Relaxed crystal structures

AgGa5S8 (P-42m), relaxed in HSE06:
{"group": "P-42m", "cell": {"a": 5.216, "c": 11.402}, "sites": [["Ag", "1a", 0, 0, 0], ["Ga", "1b", 0.5, 0.5, 0.5], ["Ga", "4m", 0, 0.5, 0.2621], ["S", "4n", 0.2403, 0.2403, 0.3897], ["S", "4n", 0.2601, 0.2601, 0.8507]]}

AgGa5S8 (P-4), relaxed in HSE06:
{"group": "P-4", "cell": {"a": 5.408, "c": 10.389}, "sites": [["Ag", "1a", 0, 0, 0], ["Ga", "1b", 0, 0, 0.5], ["Ga", "1c", 0.5, 0.5, 0], ["Ga", "1d", 0.5, 0.5, 0.5], ["Ga", "2g", 0, 0.5, 0.2359], ["S", "4h", 0.2759, 0.2593, 0.1392], ["S", "4h", 0.7503, 0.7538, 0.6261]]}

Ag2S3 (Fdd2), relaxed in HSEsol:
{"group": "Fdd2", "cell": {"a": 12.043, "b": 16.466, "c": 4.669}, "sites": [["Ag", "16b", 0.0434, 0.2053, 0], ["S", "8a", 0, 0, 0.2931], ["S", "16b", 0.1093, 0.0592, 0.024]]}

Ag2S3 (C2/c), relaxed in HSE06:
{"group": "C2/c", "cell": {"a": 12.373, "b": 5.071, "c": 8.873, "beta": 75.1}, "sites": [["Ag", "8f", 0.3007, 0.3782, 0.1657], ["S", "4e", 0, 0.3684, 0.25], ["S", "8f", 0.3699, 0.3777, 0.858]]}
